Relaxed surfaces of ScHf5Pd16Si7 (I4mm)

Miller indices refer to the conventional cell with roughly a = 8.6 Å, c = 12.1 Å. A slab's termination, or an adsorbate's site, needn't be the most stable one. Unless it was free, the lattice is the bulk crystal's, which may come from another functional.

A (111) slab (20 Hf, 64 Pd, 4 Sc and 28 Si atoms), relaxed in r2SCAN with the first 42 atoms held:
116
Lattice="12.1235 0 0 6.0618 13.5354 0 0 0 26.6637" pbc="T T F"
Sc 6.062 10.292 11.247
Si 6.062 4.037 11.509
Si 12.124 4.041 11.501
Si 9.088 10.807 11.505
Si 15.159 10.807 11.505
Hf 12.124 11.353 11.779
Pd 4.087 2.623 11.977
Pd 8.037 2.623 11.977
Pd 10.72 8.733 12.035
Pd 13.527 8.733 12.035
Pd 1.403 1.864 12.236
Pd 10.72 1.864 12.236
Hf 6.062 6.997 12.342
Pd 4.087 8.979 12.798
Pd 8.037 8.979 12.798
Pd 10.147 4.509 12.92
Pd 14.1 4.509 12.92
Si 3.031 6.749 12.863
Si 9.093 6.749 12.863
Si 6.062 13.501 12.854
Hf 9.669 13.507 12.858
Hf 14.578 13.507 12.858
Hf 12.124 6.481 13.373
Pd 7.476 11.631 13.5
Pd 16.771 11.631 13.5
Pd 4.647 4.773 13.68
Pd 7.476 4.773 13.68
Pd 10.147 10.864 13.744
Pd 14.1 10.864 13.744
Sc 6.062 2.167 13.957
Si 3.035 2.681 14.215
Si 9.088 2.681 14.215
Si 12.124 9.447 14.219
Si 6.062 9.451 14.211
Hf 12.124 3.228 14.489
Pd 1.403 0.607 14.745
Pd 10.72 0.607 14.745
Pd 10.149 8.033 14.687
Pd 14.098 8.033 14.687
Pd 4.659 7.275 14.946
Pd 7.465 7.275 14.946
Hf 12.124 12.408 15.052
Pd 4.429 7.23 7.63
Pd 7.694 7.23 7.63
Pd 10.399 7.352 8.316
Pd 13.848 7.352 8.316
Hf 6.062 9.231 8.295
Sc 12.124 5.176 8.733
Si 3.07 5.381 8.824
Si 9.054 5.381 8.824
Si 6.062 12.157 8.937
Si 12.124 12.067 9.028
Hf 6.062 5.846 9.174
Pd 8.046 10.708 9.252
Pd 16.201 10.708 9.252
Pd 4.673 3.355 9.36
Pd 7.451 3.355 9.36
Pd 10.721 10.061 9.59
Pd 13.526 10.061 9.59
Hf 12.124 1.451 9.852
Si 12.124 8.083 9.934
Pd 1.908 3.522 9.952
Pd 10.216 3.522 9.952
Pd 10.129 12.721 10.125
Pd 14.118 12.721 10.125
Si 3.047 1.367 10.201
Si 9.077 1.367 10.201
Hf 8.524 8.097 10.159
Hf 15.723 8.097 10.159
Hf 6.062 1.125 10.585
Pd 10.738 6.201 10.856
Pd 13.509 6.201 10.856
Pd 7.506 12.916 10.921
Pd 16.741 12.916 10.921
Pd 4.058 5.459 11.061
Pd 8.066 5.459 11.061
Pd 4.073 0.892 15.522
Pd 8.051 0.892 15.522
Hf 2.453 5.416 15.483
Hf 9.671 5.416 15.483
Si 9.113 12.23 15.546
Si 15.134 12.23 15.546
Pd 8.07 9.929 15.649
Pd 16.177 9.929 15.649
Si 6.062 5.367 15.728
Hf 6.062 11.948 15.975
Pd 4.653 3.469 16.342
Pd 7.471 3.469 16.342
Pd 10.75 10.222 16.328
Pd 13.497 10.222 16.328
Pd 1.978 2.661 16.527
Pd 10.146 2.661 16.527
Sc 12.124 7.659 16.618
Si 6.062 1.322 16.846
Si 12.124 1.287 16.877
Si 9.096 8.041 17.017
Si 15.151 8.041 17.017
Hf 6.062 8.559 17.025
Pd 7.958 13.305 17.414
Pd 16.289 13.305 17.414
Hf 12.124 4.293 17.511
Pd 4.446 6.061 17.452
Pd 7.678 6.061 17.452
Pd 10.756 12.701 17.563
Pd 13.491 12.701 17.563
Si 2.929 4.205 18.029
Si 9.195 4.205 18.029
Hf 8.692 10.769 18.095
Hf 15.555 10.769 18.095
Pd 10.436 6.255 18.25
Pd 13.811 6.255 18.25
Si 12.124 10.814 18.35
Pd 10.62 8.952 18.788
Pd 13.627 8.952 18.788
Pd 4.418 8.506 19.068
Pd 7.706 8.506 19.068

A (310) slab (20 Hf, 64 Pd, 4 Sc and 28 Si atoms), relaxed in r2SCAN with the first 44 atoms held:
116
Lattice="12.1022 0 0 -6.0511 13.5545 0 0 0 26.7313" pbc="T T F"
Hf 6.062 0.516 11.312
Si 3.031 0.004 11.568
Si -0.001 6.777 11.57
Si 6.05 6.777 11.57
Si 3.031 13.551 11.572
Hf 6.062 13.039 11.828
Pd 4.085 8.194 12.043
Pd 8.028 8.192 12.042
Pd 1.4 2.078 12.113
Pd 10.699 2.083 12.097
Pd 1.4 8.946 12.293
Pd -1.404 8.961 12.298
Hf 6.062 3.809 12.41
Pd 4.085 1.828 12.864
Pd 8.028 1.827 12.866
Si 3.031 4.064 12.922
Si 9.082 4.068 12.93
Hf -3.631 10.844 12.926
Si 0.018 10.844 12.926
Sc 3.606 10.844 12.926
Pd -1.966 6.305 12.987
Pd 1.977 6.306 12.985
Hf 0.01 4.324 13.441
Pd -1.404 12.726 13.553
Pd 1.4 12.742 13.558
Pd 7.451 6.054 13.739
Pd 4.648 6.049 13.754
Pd -4.074 13.495 13.809
Pd 4.085 13.493 13.809
Hf 6.062 8.648 14.023
Si -0.001 1.355 14.281
Si 6.05 1.355 14.281
Si -3.02 8.129 14.283
Si 3.031 8.137 14.279
Hf 0.01 7.617 14.539
Pd 1.977 2.771 14.753
Pd 10.137 2.772 14.753
Pd -1.404 10.216 14.808
Pd 1.4 10.211 14.824
Pd 4.648 3.539 15.009
Pd 7.451 3.524 15.004
Hf 6.062 11.941 15.121
Pd -4.074 9.96 15.577
Pd 4.085 9.96 15.575
Pd 7.745 3.676 7.644
Pd 4.472 3.634 7.683
Si 8.952 1.557 7.757
Hf 6.126 1.597 8.305
Pd 1.688 3.562 8.331
Pd 10.441 3.419 8.403
Si 9.062 5.453 8.825
Si 3.094 5.461 8.858
Hf 0.018 5.66 8.856
Si -0.02 12.15 9.008
Si 6.052 12.309 9.102
Hf 6.057 5.027 9.225
Pd 4.117 0.114 9.304
Pd 1.996 13.53 9.289
Pd 4.629 7.487 9.408
Pd 7.393 7.496 9.433
Pd 10.686 0.804 9.518
Pd 1.414 0.733 9.671
Hf -0.007 9.389 9.9
Si 0.056 2.713 10.016
Pd -1.919 7.302 10.005
Pd 1.896 7.307 9.999
Sc 3.608 2.726 10.203
Pd -4.058 11.629 10.186
Pd 4.066 11.657 10.178
Hf 8.479 2.75 10.315
Si -3.013 9.472 10.274
Si 3.051 9.478 10.275
Hf 6.057 9.689 10.655
Pd -1.379 4.602 10.907
Pd 1.387 4.625 10.925
Pd 1.436 11.45 10.992
Pd -1.444 11.463 11.03
Pd 4.059 5.355 11.117
Pd 8.064 5.376 11.111
Hf 2.436 5.389 15.544
Sc 9.618 5.435 15.642
Si 3.043 12.144 15.609
Pd 4.07 0.87 15.732
Pd 8.055 0.883 15.728
Si -3.047 12.174 15.652
Si 6.071 5.431 15.787
Hf -0.002 12.399 16.033
Pd 7.428 7.397 16.219
Pd 1.382 0.592 16.398
Pd 10.75 0.606 16.392
Pd 4.659 7.36 16.381
Pd -1.944 8.04 16.565
Pd 1.996 8.187 16.586
Hf 0.001 3.187 16.695
Si -0.025 9.523 16.948
Si 6.056 9.503 16.93
Hf 6.062 2.294 17.108
Si 3.041 2.737 17.082
Si 9.073 2.797 17.073
Pd 7.601 4.672 17.545
Pd 4.464 4.782 17.504
Hf 0.085 6.524 17.52
Pd -1.919 11.02 17.455
Pd 1.877 11.057 17.483
Pd -4.718 11.651 17.626
Pd 4.664 11.672 17.629
Si 2.953 6.634 18.081
Hf 8.713 0.034 18.166
Pd -1.667 4.664 18.21
Sc 3.408 0.023 18.26
Pd 1.752 4.556 18.303
Si 12.068 0.01 18.423
Pd 1.435 1.907 18.83
Pd 10.6 1.944 18.818
Pd 4.364 2.405 19.105
Pd 7.693 2.282 19.152
